Crystal record: CaAg5AlGa (Cmcm)

CaAg5AlGa was derived from CaPd5Al2 (I4/mmm; itself a constructed crystal) by replacing 50% of the Al by Ga in an ordered pattern, then rearranging the Ga and Al atoms into a pattern of space group Cmcm, then replacing Pd by Ag.

VASP relaxed the cell in r2SCAN, with PBE PAW potentials (Al, Ca_sv, Ga_d, Ag), a 500 eV cutoff, Gaussian smearing of 0.1 eV. A copy was also relaxed with PBEsol (VASP) and the machine-learned potential PET-OMat-S.

Computing times, on virtual CPUs of a shared Intel Xeon server
Method | k-points | One run
r2SCAN (VASP) | 5×5×5 | not given
r2SCAN (GPAW) | 5×5×5 | 22 min on 8 CPUs
PBEsol (VASP) | 5×5×5 | not given
r2SCAN-L (VASP) | 5×5×5 | not given
PET-OMat-S | n/a | under 1 s on 1 CPU
One run is the wall time to compute the 16-atom cell from scratch, at fixed geometry with those k-points, plus any analysis of its bands, orbitals and charges, which differs between methods.

The cell's proportions changed by 29% as it relaxed. The density of states is a broadened average over interpolated bands, and can be 20% or more from the value at the Fermi level itself.

Orthorhombic, Cmcm (No. 63), with a = 5.929 Å, b = 13.927 Å, c = 7.119 Å
Ga 4c (0, 0.0193, 3/4)
Al 4c (0, 0.4619, 1/4)
Ca 4c (0, 0.2340, 3/4)
Ag 4c (0, 0.2632, 1/4), 16h (0.253, 0.1055, 0.044)

Formation energy (eV/atom): r2SCAN gives −0.092, PBEsol gives −0.138, PET-OMat-S gives −0.134
Volume per atom (Å³): r2SCAN gives 18.37, PBEsol gives 17.82, PET-OMat-S gives 18.98
Bulk modulus (GPa): PET-OMat-S gives 64
Density of states within 0.4 eV of E_F (states/eV per atom): r2SCAN gives 0.30, PBEsol gives 0.31

It has no band gap in r2SCAN.

At 0 K, PET-OMat-S finds no imaginary vibration in a supercell of 32 atoms.